Relaxed structures from a DFT study of these cases:
- Ta (Im-3m)
- pseudomorphic Ta on Hf(0001)

They can include metastable forms and reference structures, such as a clean host or a free molecule. Learned potentials proposed many of the starting structures, and made any amorphous part.

Whole layers (Hf8Ta, net moment 1.2 μB), relaxed in r2SCAN+rVV10 with the first 2 atoms held:
9
Lattice="3.1861 0 0 1.5931 2.7592 0 0 0 39.6" pbc="T T F"
Hf 0 0 2
Hf 3.186 1.839 4.513
Hf 0.001 0.001 7.077
Hf 3.189 1.841 9.572
Hf 0.004 0.002 12.094
Hf 3.192 1.843 14.606
Hf 0.007 0.004 17.101
Hf 3.194 1.844 19.692
Ta 0.008 0.004 21.947

Whole layers (Hf8Ta, net moment 1.3 μB), relaxed in r2SCAN+rVV10 with the first 2 atoms held:
9
Lattice="3.1861 0 0 1.5931 2.7592 0 0 0 39.6" pbc="T T F"
Hf 0 0 2
Hf 3.186 1.839 4.513
Hf 0 0 7.077
Hf 3.186 1.839 9.57
Hf 0 0 12.098
Hf 3.186 1.839 14.599
Hf 0 0 17.121
Hf 3.186 1.839 19.71
Ta 1.593 0.92 21.988

Whole layers (Hf8Ta), relaxed in PBEsol with the first 2 atoms held:
9
Lattice="3.1596 0 0 1.5798 2.7363 0 0 0 39.2705" pbc="T T F"
Hf 0 0 1.983
Hf 3.16 1.824 4.475
Hf 0 0 7.015
Hf 3.16 1.824 9.502
Hf 0.001 0 12.007
Hf 3.16 1.825 14.502
Hf 0.001 0.001 16.992
Hf 3.161 1.825 19.557
Ta 0.001 0.001 21.8

Whole layers (Hf8Ta), relaxed in rev-vdW-DF2 with the first 2 atoms held:
9
Lattice="3.1784 0 0 1.5892 2.7526 0 0 0 39.5042" pbc="T T F"
Hf 0 0 1.995
Hf 3.178 1.835 4.502
Hf 0 0 7.057
Hf 3.178 1.835 9.559
Hf 0 0 12.079
Hf 3.179 1.835 14.59
Hf 0.001 0.001 17.095
Hf 3.179 1.836 19.675
Ta 0.001 0.001 21.931

Whole layers (Hf8Ta, net moment 0.5 μB), relaxed in RPBE with the first 2 atoms held:
9
Lattice="3.2338 0 0 1.6169 2.8005 0 0 0 40.1928" pbc="T T F"
Hf 0 0 2.03
Hf 3.234 1.867 4.58
Hf 0 0 7.183
Hf 3.234 1.867 9.723
Hf 0 0 12.287
Hf 3.233 1.867 14.845
Hf 4.85 2.8 17.38
Hf 3.233 1.867 20.02
Ta 4.85 2.8 22.29

Whole layers (Hf8Ta2, net moment 2 μB), relaxed in r2SCAN+rVV10 with the first 2 atoms held:
10
Lattice="3.1861 0 0 1.5931 2.7592 0 0 0 39.6" pbc="T T F"
Hf 0 0 2
Hf 3.186 1.839 4.513
Hf 0.001 0 7.076
Hf 3.188 1.841 9.573
Hf 0.003 0.002 12.091
Hf 3.19 1.842 14.607
Hf 0.005 0.003 17.105
Hf 3.192 1.843 19.653
Ta 0.006 0.003 22.032
Ta 1.599 0.923 24.052

Whole layers (Hf8Ta2, net moment 1.4 μB), relaxed in r2SCAN+rVV10 with the first 2 atoms held:
10
Lattice="3.1861 0 0 1.5931 2.7592 0 0 0 39.6" pbc="T T F"
Hf 0 0 2
Hf 3.186 1.839 4.513
Hf 0.002 0.001 7.076
Hf 3.189 1.841 9.572
Hf 0.001 0.001 12.094
Hf 3.189 1.841 14.598
Hf 4.778 2.759 17.122
Hf 3.168 1.83 19.627
Ta 0.17 0.098 22.024
Ta 2.535 1.464 24.153

Whole layers (Hf8Ta2), relaxed in PBEsol with the first 2 atoms held:
10
Lattice="3.1596 0 0 1.5798 2.7363 0 0 0 39.2705" pbc="T T F"
Hf 0 0 1.983
Hf 3.16 1.824 4.475
Hf 0.001 0.001 7.013
Hf 3.161 1.825 9.503
Hf 4.738 2.735 12.004
Hf 3.161 1.825 14.499
Hf 4.734 2.733 17.004
Hf 3.131 1.808 19.498
Ta 0.204 0.118 21.889
Ta 2.553 1.474 24.012

Whole layers (Hf8Ta2), relaxed in rev-vdW-DF2 with the first 2 atoms held:
10
Lattice="3.1784 0 0 1.5892 2.7526 0 0 0 39.5042" pbc="T T F"
Hf 0 0 1.995
Hf 3.178 1.835 4.502
Hf 0.001 0.001 7.055
Hf 3.18 1.836 9.56
Hf 4.766 2.752 12.076
Hf 3.18 1.836 14.587
Hf 4.762 2.749 17.107
Hf 3.152 1.82 19.615
Ta 0.198 0.114 22.02
Ta 2.561 1.478 24.156

Whole layers (Hf8Ta2, net moment 0.5 μB), relaxed in RPBE with the first 2 atoms held:
10
Lattice="3.2338 0 0 1.6169 2.8005 0 0 0 40.1928" pbc="T T F"
Hf 0 0 2.03
Hf 3.234 1.867 4.58
Hf 0 0 7.183
Hf 3.233 1.866 9.723
Hf 4.847 2.798 12.289
Hf 3.231 1.865 14.836
Hf 4.843 2.796 17.404
Hf 3.215 1.856 19.953
Ta 0.129 0.074 22.387
Ta 2.532 1.462 24.539

Whole layers (Hf8Ta3, net moment 1.6 μB), relaxed in r2SCAN+rVV10 with the first 2 atoms held:
11
Lattice="3.1861 0 0 1.5931 2.7592 0 0 0 39.6" pbc="T T F"
Hf 0 0 2
Hf 3.186 1.839 4.513
Hf 0 0 7.076
Hf 3.186 1.839 9.572
Hf 1.592 2.758 12.093
Hf 3.186 1.839 14.6
Hf 4.771 2.753 17.113
Hf 3.172 1.83 19.648
Ta 0.069 0.039 22.016
Ta 2.434 1.403 24.242
Ta 0.011 0.005 26.38

Whole layers (Hf8Ta3), relaxed in PBEsol with the first 2 atoms held:
11
Lattice="3.1596 0 0 1.5798 2.7363 0 0 0 39.2705" pbc="T T F"
Hf 0 0 1.983
Hf 3.16 1.824 4.475
Hf 0 0 7.013
Hf 3.159 1.824 9.502
Hf 4.738 2.735 12.005
Hf 3.16 1.824 14.5
Hf 4.728 2.729 16.998
Hf 3.138 1.812 19.514
Ta 0.106 0.061 21.875
Ta 2.45 1.415 24.095
Ta 0.05 0.029 26.234

Whole layers (Hf8Ta3), relaxed in rev-vdW-DF2 with the first 2 atoms held:
11
Lattice="3.1784 0 0 1.5892 2.7526 0 0 0 39.5042" pbc="T T F"
Hf 0 0 1.995
Hf 3.178 1.835 4.502
Hf 0 0 7.055
Hf 3.178 1.835 9.56
Hf 4.766 2.751 12.077
Hf 3.178 1.835 14.587
Hf 4.756 2.746 17.1
Hf 3.158 1.823 19.632
Ta 0.1 0.058 22.005
Ta 2.458 1.419 24.238
Ta 0.043 0.025 26.39

Whole layers (Hf8Ta3, net moment 0.5 μB), relaxed in RPBE with the first 2 atoms held:
11
Lattice="3.2338 0 0 1.6169 2.8005 0 0 0 40.1928" pbc="T T F"
Hf 0 0 2.03
Hf 3.234 1.867 4.58
Hf 0 0 7.182
Hf 3.233 1.867 9.723
Hf 4.85 2.8 12.288
Hf 3.234 1.867 14.839
Hf 4.844 2.797 17.393
Hf 3.222 1.86 19.976
Ta 0.064 0.037 22.374
Ta 2.455 1.417 24.634
Ta 4.845 2.797 26.796

Whole layers (Hf8Ta, net moment 0.3 μB), relaxed in r2SCAN+rVV10 with the first 2 atoms held:
9
Lattice="3.1861 0 0 1.5931 2.7592 0 0 0 39.6" pbc="T T F"
Hf 0 0 2
Hf 3.186 1.839 4.513
Hf 4.779 2.759 7.076
Hf 3.185 1.839 9.57
Hf 4.777 2.758 12.093
Hf 3.183 1.838 14.593
Hf 4.776 2.757 17.136
Ta 3.183 1.838 19.552
Hf 4.776 2.757 21.82

Whole layers (Hf8Ta, net moment 1.9 μB), relaxed in r2SCAN+rVV10 with the first 2 atoms held:
9
Lattice="3.1861 0 0 1.5931 2.7592 0 0 0 39.6" pbc="T T F"
Hf 0 0 2
Hf 3.186 1.839 4.513
Hf 0 0 7.075
Hf 3.186 1.839 9.57
Hf 0 0 12.092
Hf 3.186 1.839 14.589
Hf 0 0 17.146
Ta 3.186 1.839 19.542
Hf 1.593 0.92 21.824

Whole layers (Hf8Ta), relaxed in PBEsol with the first 2 atoms held:
9
Lattice="3.1596 0 0 1.5798 2.7363 0 0 0 39.2705" pbc="T T F"
Hf 0 0 1.983
Hf 3.16 1.824 4.475
Hf 0 0 7.014
Hf 3.16 1.824 9.503
Hf 0 0 12.002
Hf 3.16 1.824 14.49
Hf 0 0 17.031
Ta 3.16 1.824 19.413
Hf 1.58 0.912 21.682

Whole layers (Hf8Ta), relaxed in rev-vdW-DF2 with the first 2 atoms held:
9
Lattice="3.1784 0 0 1.5892 2.7526 0 0 0 39.5042" pbc="T T F"
Hf 0 0 1.995
Hf 3.178 1.835 4.502
Hf 0 0 7.056
Hf 3.178 1.835 9.56
Hf 0 0 12.075
Hf 3.178 1.835 14.578
Hf 0 0 17.134
Ta 3.178 1.835 19.528
Hf 1.589 0.917 21.81

Whole layers (Hf8Ta, net moment 0.5 μB), relaxed in RPBE with the first 2 atoms held:
9
Lattice="3.2338 0 0 1.6169 2.8005 0 0 0 40.1928" pbc="T T F"
Hf 0 0 2.03
Hf 3.234 1.867 4.58
Hf 0 0 7.182
Hf 3.234 1.867 9.721
Hf 0 0 12.288
Hf 3.234 1.867 14.827
Hf 0 0 17.428
Ta 3.234 1.867 19.856
Hf 1.617 0.934 22.164
